Relaxed structures from a DFT study of SiH3(NMe2) adsorbed on hydroxylated wurtzite ZnO(0001), with 5.6 bridging OH per nm²

They can include metastable forms and reference structures, such as a clean host or a free molecule. Learned potentials proposed many of the starting structures, and made any amorphous part.

A slab (C2H21NO54SiZn48), relaxed in r2SCAN+rVV10 with the first 54 atoms held:
127
Lattice="11.174 0 0 -5.587 9.677 0 0 0 33" pbc="T T F"
H 0.863 1.576 5
H 6.45 1.576 5
H 0.863 4.802 5
H 6.45 4.801 5
H 0.863 8.027 5
H 6.45 8.027 5
O 0.86 1.577 5.964
O 6.447 1.577 5.964
O 3.672 3.197 5.997
O 9.259 3.197 5.997
O 0.86 4.803 5.964
O 6.447 4.803 5.964
O -1.915 6.423 5.997
O 3.672 6.423 5.997
O 0.86 8.028 5.964
O 6.447 8.029 5.964
O -1.915 9.648 5.997
O 3.672 9.649 5.997
Zn 4.475 1.585 6.592
Zn 10.062 1.585 6.592
Zn 1.898 3.19 6.626
Zn 7.486 3.19 6.626
Zn -1.112 4.81 6.592
Zn 4.475 4.81 6.592
Zn -3.688 6.416 6.626
Zn 1.899 6.416 6.626
Zn -1.112 8.036 6.592
Zn 4.475 8.036 6.592
Zn -3.688 9.642 6.626
Zn 1.898 9.642 6.626
O 4.606 1.587 8.586
O 10.193 1.587 8.586
O 1.752 3.179 8.559
O 7.339 3.179 8.559
O -0.981 4.812 8.586
O 4.606 4.812 8.586
O 1.752 6.405 8.559
O 7.339 6.405 8.559
O -0.981 8.038 8.586
O 4.606 8.038 8.586
O -3.836 9.63 8.559
O 1.752 9.63 8.559
Zn 3.638 3.2 9.166
Zn 9.225 3.2 9.166
Zn -1.949 6.425 9.166
Zn 3.638 6.425 9.166
Zn -1.949 9.651 9.166
Zn 3.638 9.651 9.166
Zn 0.864 1.565 9.272
Zn 6.451 1.565 9.272
Zn 0.864 4.791 9.272
Zn 6.451 4.79 9.272
Zn 0.864 8.016 9.272
Zn 6.451 8.016 9.272
O 9.197 3.167 11.134
O -1.973 6.394 11.12
O 3.645 6.432 11.126
O -1.987 9.617 11.135
O 6.424 1.508 11.2
O 3.629 3.232 11.163
O 0.896 4.81 11.215
O 6.45 4.784 11.209
O 6.479 8.018 11.22
O 0.835 8.057 11.214
O 3.614 9.67 11.168
O 0.871 1.61 11.26
Zn 4.534 1.566 11.719
Zn -1.02 4.793 11.7
Zn 4.574 8.046 11.74
Zn 10.145 1.593 11.822
Zn 7.338 3.134 11.806
Zn 4.581 4.847 11.818
Zn 1.807 6.464 11.819
Zn -1.054 7.998 11.794
Zn 1.817 3.224 11.923
Zn 7.392 6.38 11.886
Zn -3.798 9.643 11.882
Zn 1.784 9.624 11.959
O -0.961 4.703 13.627
O 4.424 1.552 13.651
O 7.279 2.981 13.735
O -1.159 7.898 13.73
O 4.637 8.079 13.679
O 10.159 1.656 13.827
O 4.631 4.931 13.782
O 7.375 6.322 13.843
O 1.831 6.546 13.753
O 1.807 9.601 13.945
O -3.825 9.663 13.877
O 1.851 3.32 13.973
Zn 9.115 3.251 14.296
Zn 0.828 4.992 14.333
Zn 0.859 1.671 14.432
Zn 3.805 3.257 14.351
Zn 3.673 6.511 14.431
Zn 6.455 7.933 14.363
Zn -1.916 9.572 14.393
Zn 3.706 9.653 14.375
Zn 6.219 1.481 14.538
Zn -1.9 6.213 14.536
Zn 6.498 4.626 14.561
Zn 0.671 8.003 14.579
O 5.371 3.169 15.71
O 8.346 4.617 15.679
O -0.06 6.296 15.692
O -0.295 9.606 15.692
H 6.373 7.905 16.094
O 4.595 9.387 16.24
O 3.549 7.097 16.275
H 4.207 8.414 16.356
N 0.694 1.618 16.527
H -3.43 9.475 16.49
H 9.786 1.948 16.591
H -0.398 3.433 16.636
H 8.412 4.519 16.633
H 0.052 6.261 16.646
H -0.394 9.596 16.648
H 2.796 1.742 16.731
H 5.281 3.151 16.666
Si -4.938 9.442 16.748
H 1.947 3.304 16.762
H 3.908 6.506 16.94
C -0.473 2.391 16.976
C 1.898 2.255 17.079
H -0.537 2.4 18.073
H 1.895 2.232 18.177
H -4.997 9.125 18.204

A slab (C2H21NO54SiZn48), relaxed in r2SCAN+rVV10 with the first 54 atoms held:
127
Lattice="11.174 0 0 -5.587 9.677 0 0 0 33" pbc="T T F"
H 0.863 1.576 5
H 6.45 1.576 5
H 0.863 4.802 5
H 6.45 4.801 5
H 0.863 8.027 5
H 6.45 8.027 5
O 0.86 1.577 5.964
O 6.447 1.577 5.964
O 3.672 3.197 5.997
O 9.259 3.197 5.997
O 0.86 4.803 5.964
O 6.447 4.803 5.964
O -1.915 6.423 5.997
O 3.672 6.423 5.997
O 0.86 8.028 5.964
O 6.447 8.029 5.964
O -1.915 9.648 5.997
O 3.672 9.649 5.997
Zn 4.475 1.585 6.592
Zn 10.062 1.585 6.592
Zn 1.898 3.19 6.626
Zn 7.486 3.19 6.626
Zn -1.112 4.81 6.592
Zn 4.475 4.81 6.592
Zn -3.688 6.416 6.626
Zn 1.899 6.416 6.626
Zn -1.112 8.036 6.592
Zn 4.475 8.036 6.592
Zn -3.688 9.642 6.626
Zn 1.898 9.642 6.626
O 4.606 1.587 8.586
O 10.193 1.587 8.586
O 1.752 3.179 8.559
O 7.339 3.179 8.559
O -0.981 4.812 8.586
O 4.606 4.812 8.586
O 1.752 6.405 8.559
O 7.339 6.405 8.559
O -0.981 8.038 8.586
O 4.606 8.038 8.586
O -3.836 9.63 8.559
O 1.752 9.63 8.559
Zn 3.638 3.2 9.166
Zn 9.225 3.2 9.166
Zn -1.949 6.425 9.166
Zn 3.638 6.425 9.166
Zn -1.949 9.651 9.166
Zn 3.638 9.651 9.166
Zn 0.864 1.565 9.272
Zn 6.451 1.565 9.272
Zn 0.864 4.791 9.272
Zn 6.451 4.79 9.272
Zn 0.864 8.016 9.272
Zn 6.451 8.016 9.272
O 3.617 3.151 11.117
O 9.236 3.216 11.128
O 3.589 6.377 11.145
O -1.973 9.614 11.145
O 3.605 9.669 11.138
O 0.889 1.563 11.195
O 6.49 1.602 11.23
O 0.888 4.8 11.222
O 6.434 4.794 11.214
O -1.992 6.472 11.159
O 6.414 8.013 11.195
O 0.87 8.036 11.277
Zn 4.568 1.555 11.724
Zn 10.183 1.594 11.742
Zn -1.019 4.851 11.699
Zn 4.522 8.02 11.694
Zn 4.537 4.753 11.765
Zn 1.807 3.16 11.896
Zn 7.422 3.232 11.878
Zn 1.785 6.399 11.939
Zn 7.328 6.418 11.88
Zn -1.028 8.052 11.861
Zn -3.822 9.615 11.874
Zn 1.802 9.667 11.919
O -1.014 4.96 13.639
O 4.398 7.999 13.623
O 4.651 1.455 13.655
O -0.938 1.63 13.672
O 4.471 4.643 13.701
O 1.82 3.151 13.833
O 7.236 6.405 13.844
O -3.886 9.503 13.803
O 7.537 3.316 13.856
O -1.015 8.076 13.88
O 7.427 0.081 13.954
O 1.775 6.377 13.975
Zn 9.371 0.032 14.32
Zn 6.439 1.767 14.34
Zn -1.745 3.265 14.331
Zn 3.719 6.319 14.318
Zn -2.061 6.437 14.278
Zn 3.54 0.019 14.407
Zn 0.773 4.691 14.416
Zn 3.69 2.98 14.514
Zn 6.181 8.007 14.507
Zn 0.888 8.09 14.475
Zn 6.26 4.786 14.566
Zn 0.865 1.524 14.694
O 2.795 1.446 15.725
O 5.56 3.112 15.694
O -0.215 3.346 15.701
O 5.289 6.385 15.71
O 5.306 9.612 15.712
H -0.015 6.114 16.159
O -2.208 6.354 16.355
H -0.388 3.645 16.598
H -3.039 6.786 16.592
N 0.881 8.223 16.561
H -1.478 8.573 16.585
H 7.387 0.444 16.746
H 5.611 0.465 16.653
H 2.905 1.353 16.675
H 5.612 3.049 16.651
H 5.115 6.373 16.655
H 2.983 7.975 16.723
H 5.185 9.584 16.664
H 2.033 6.476 16.766
Si -0.735 7.268 16.845
C 2.052 7.52 17.087
C 0.885 9.598 17.052
H 0.83 9.632 18.15
H 2.067 7.541 18.186
H -0.68 7.061 18.326

A slab (H12O54Zn48), relaxed in r2SCAN+rVV10 with the first 54 atoms held:
114
Lattice="11.174 0 0 -5.587 9.677 0 0 0 29" pbc="T T F"
H 0.863 1.576 5
H 6.45 1.576 5
H 0.863 4.802 5
H 6.45 4.801 5
H 0.863 8.027 5
H 6.45 8.027 5
O 0.86 1.577 5.964
O 6.447 1.577 5.964
O 3.672 3.197 5.997
O 9.259 3.197 5.997
O 0.86 4.803 5.964
O 6.447 4.803 5.964
O -1.915 6.423 5.997
O 3.672 6.423 5.997
O 0.86 8.028 5.964
O 6.447 8.029 5.964
O -1.915 9.648 5.997
O 3.672 9.649 5.997
Zn 4.475 1.585 6.592
Zn 10.062 1.585 6.592
Zn 1.898 3.19 6.626
Zn 7.486 3.19 6.626
Zn -1.112 4.81 6.592
Zn 4.475 4.81 6.592
Zn -3.688 6.416 6.626
Zn 1.899 6.416 6.626
Zn -1.112 8.036 6.592
Zn 4.475 8.036 6.592
Zn -3.688 9.642 6.626
Zn 1.898 9.642 6.626
O 4.606 1.587 8.586
O 10.193 1.587 8.586
O 1.752 3.179 8.559
O 7.339 3.179 8.559
O -0.981 4.812 8.586
O 4.606 4.812 8.586
O 1.752 6.405 8.559
O 7.339 6.405 8.559
O -0.981 8.038 8.586
O 4.606 8.038 8.586
O -3.836 9.63 8.559
O 1.752 9.63 8.559
Zn 3.638 3.2 9.166
Zn 9.225 3.2 9.166
Zn -1.949 6.425 9.166
Zn 3.638 6.425 9.166
Zn -1.949 9.651 9.166
Zn 3.638 9.651 9.166
Zn 0.864 1.565 9.272
Zn 6.451 1.565 9.272
Zn 0.864 4.791 9.272
Zn 6.451 4.79 9.272
Zn 0.864 8.016 9.272
Zn 6.451 8.016 9.272
O 9.17 0.018 11.129
O 9.179 3.217 11.109
O -1.981 6.402 11.118
O 3.641 6.435 11.129
O -1.992 9.609 11.144
O 6.423 1.508 11.201
O 3.59 3.22 11.166
O 0.921 4.8 11.239
O 6.443 4.794 11.207
O 0.867 8.031 11.233
O 6.475 8.02 11.221
O 0.888 1.577 11.259
Zn 4.529 1.572 11.701
Zn 10.134 1.618 11.723
Zn -1.006 4.81 11.697
Zn 4.557 8.081 11.678
Zn 7.334 3.142 11.804
Zn 4.566 4.826 11.788
Zn -1.035 7.994 11.768
Zn 1.83 6.447 11.892
Zn 7.386 6.387 11.901
Zn -3.796 9.618 11.932
Zn 1.787 3.185 11.985
Zn 1.788 9.629 11.976
O 4.425 1.559 13.632
O -0.936 4.766 13.62
O 4.56 8.221 13.593
O 10.105 1.78 13.653
O 7.26 3.017 13.73
O 4.598 4.881 13.745
O -1.098 7.896 13.707
O 7.369 6.351 13.862
O 1.932 6.506 13.871
O -3.804 9.579 13.969
O 1.807 9.621 13.969
O 1.768 3.192 14.088
Zn 9.11 3.311 14.273
Zn -1.876 9.565 14.329
Zn 9.305 0.118 14.401
Zn 3.749 3.233 14.364
Zn 0.841 4.951 14.377
Zn 3.825 6.57 14.369
Zn 6.331 7.923 14.397
Zn 0.697 1.497 14.477
Zn 6.213 1.512 14.529
Zn 6.467 4.65 14.539
Zn -1.897 6.243 14.517
Zn 0.7 8.008 14.578
O 5.339 3.178 15.707
O 8.366 4.633 15.679
O -0.044 6.321 15.709
O -0.312 9.614 15.696
O 10.645 0.594 15.845
O 5.136 7.093 15.851
H 5.323 9.529 16.4
H 5.465 6.438 16.474
H 8.495 4.468 16.617
H 5.26 3.123 16.663
H -0.022 6.259 16.667
H -0.414 9.642 16.651
